Relaxed structures from a DFT study of Si on Ga's site next to interstitial H in GaN (P63mc)

They can include metastable forms and reference structures, such as a clean host or a free molecule. Learned potentials proposed many of the starting structures, and made any amorphous part.

A periodic cell (Ga77HN78Si), relaxed in r2SCAN:
157
Lattice="11.1433 -2.7573 5.1844 -1.5919 -8.2718 10.3687 6.3676 -5.5145 -10.3687" pbc="T T T"
N 7.957 -6.433 -8.415
Ga 6.369 -7.351 -7.776
N 6.366 -7.35 -5.82
N 9.55 -7.352 -5.829
N 12.735 -7.346 -5.821
N 4.776 -4.593 -5.82
Ga 6.357 -9.191 -5.192
Ga 4.772 -6.432 -5.185
Ga 7.965 -6.443 -5.168
Ga 11.136 -6.441 -5.171
N 9.551 -9.201 -3.266
N 6.361 -9.187 -3.241
N 12.742 -9.185 -3.241
N 15.919 -9.19 -3.229
N 7.976 -6.456 -3.205
N 11.125 -6.453 -3.207
N 4.772 -6.432 -3.232
N 3.185 -3.675 -3.229
N 6.375 -3.685 -3.224
Ga 4.777 -10.109 -2.595
Ga 7.96 -10.091 -2.622
Ga 11.143 -10.091 -2.621
Ga 14.328 -10.109 -2.596
Ga 6.362 -7.352 -2.592
Ga 12.738 -7.351 -2.591
Ga 15.917 -7.35 -2.59
Ga 4.776 -4.594 -2.59
Ga 7.967 -4.61 -2.586
Ga 9.551 -7.408 -2.546
N 7.996 -10.004 -0.668
N 11.109 -10.005 -0.667
N 6.4 -12.835 -0.629
N 4.788 -10.105 -0.639
N 14.317 -10.107 -0.64
N 9.552 -7.589 -0.553
N 3.18 -7.35 -0.64
N 6.355 -7.339 -0.64
N 12.746 -7.339 -0.639
N 4.776 -4.592 -0.637
N 7.98 -4.645 -0.632
N 11.126 -4.64 -0.631
N 3.182 -1.84 -0.64
Ga 4.792 -11.945 0.004
Ga 8.028 -11.902 0.02
Ga 11.079 -11.903 0.019
Ga 14.311 -11.948 0.002
Ga 3.19 -9.189 0.003
Ga 6.363 -9.166 -0.008
Ga 12.741 -9.165 -0.008
Ga 7.979 -6.498 0.009
Ga 11.123 -6.495 0.01
Ga 4.769 -6.426 0.001
Ga 14.331 -6.425 0.002
Ga 3.183 -3.673 0
Ga 6.384 -3.697 -0.001
Ga 9.55 -3.687 0.004
Ga 1.605 -0.896 0
Si 9.552 -9.421 0.078
H 9.551 -10.899 0.654
N 9.552 -14.701 1.947
N 6.373 -9.188 1.947
N 12.729 -9.188 1.947
N 9.551 -9.121 1.881
N 7.934 -11.957 1.985
N 11.168 -11.957 1.983
N 4.772 -11.948 1.958
N 14.331 -11.947 1.956
N 3.187 -9.189 1.956
N 1.585 -6.438 1.95
N 4.773 -6.433 1.953
N 7.953 -6.424 1.957
N 11.15 -6.422 1.959
N 3.181 -3.676 1.953
N 6.369 -3.672 1.952
N 9.554 -3.674 1.956
Ga 6.356 -12.873 2.608
Ga 9.551 -12.863 2.596
Ga 12.747 -12.871 2.603
Ga 4.78 -10.11 2.592
Ga 7.963 -10.109 2.587
Ga 11.139 -10.11 2.586
Ga 14.323 -10.109 2.59
Ga 3.181 -7.351 2.592
Ga 6.365 -7.349 2.594
Ga 9.552 -7.317 2.592
Ga 12.737 -7.349 2.595
Ga 1.587 -4.597 2.586
Ga 4.777 -4.593 2.586
Ga 7.959 -4.588 2.591
Ga 11.151 -4.585 2.594
Ga 3.184 -1.832 2.587
Ga 6.366 -1.832 2.591
N 14.337 -15.618 4.549
N 1.591 -10.106 4.542
N 4.781 -10.112 4.545
N 7.967 -10.102 4.537
N 11.133 -10.104 4.536
N 3.182 -7.35 4.546
N 12.735 -7.352 4.547
N 6.367 -7.35 4.545
N 9.553 -7.346 4.544
N 1.583 -4.6 4.538
N 4.78 -4.593 4.538
N 7.965 -4.591 4.544
N 11.154 -4.582 4.548
N 6.365 -12.875 4.564
N 9.551 -12.873 4.555
N 12.743 -12.866 4.557
Ga 12.74 -14.705 5.187
Ga 4.777 -11.951 5.192
Ga 7.96 -11.948 5.184
Ga 11.142 -11.95 5.182
Ga 3.185 -9.192 5.178
Ga 6.369 -9.187 5.186
Ga 9.551 -9.182 5.189
Ga 12.73 -9.191 5.181
Ga 1.584 -6.438 5.182
Ga 4.775 -6.429 5.182
Ga 7.958 -6.429 5.185
Ga 11.146 -6.423 5.184
Ga 3.18 -3.678 5.16
Ga 6.372 -3.672 5.177
Ga 9.557 -3.671 5.186
N 12.734 -14.704 7.139
N 11.136 -11.954 7.138
N 7.959 -11.949 7.14
N 3.188 -9.2 7.126
N 6.368 -9.187 7.139
N 9.548 -9.191 7.139
N 1.593 -6.424 7.136
N 4.776 -6.423 7.137
N 7.955 -6.433 7.138
N 11.138 -6.433 7.137
Ga 9.544 -12.879 7.782
Ga 12.735 -12.865 7.774
Ga 1.594 -10.107 7.776
Ga 4.78 -10.114 7.777
Ga 7.956 -10.111 7.781
Ga 11.137 -10.115 7.778
Ga 3.185 -7.36 7.761
Ga 9.546 -7.352 7.777
Ga 0.009 -7.343 7.787
Ga 6.36 -7.346 7.788
N 4.788 -10.129 9.73
N 7.952 -10.114 9.734
N 11.134 -10.123 9.73
N 3.188 -7.394 9.692
N 9.539 -7.354 9.73
N 6.338 -7.328 9.74
Ga 11.132 -11.966 10.37
Ga 3.191 -9.205 10.359
Ga 6.36 -9.177 10.371
Ga 9.546 -9.194 10.371
N 11.148 -11.94 12.323
N 6.372 -9.191 12.325
N 9.555 -9.19 12.324
Ga 7.963 -10.108 12.963
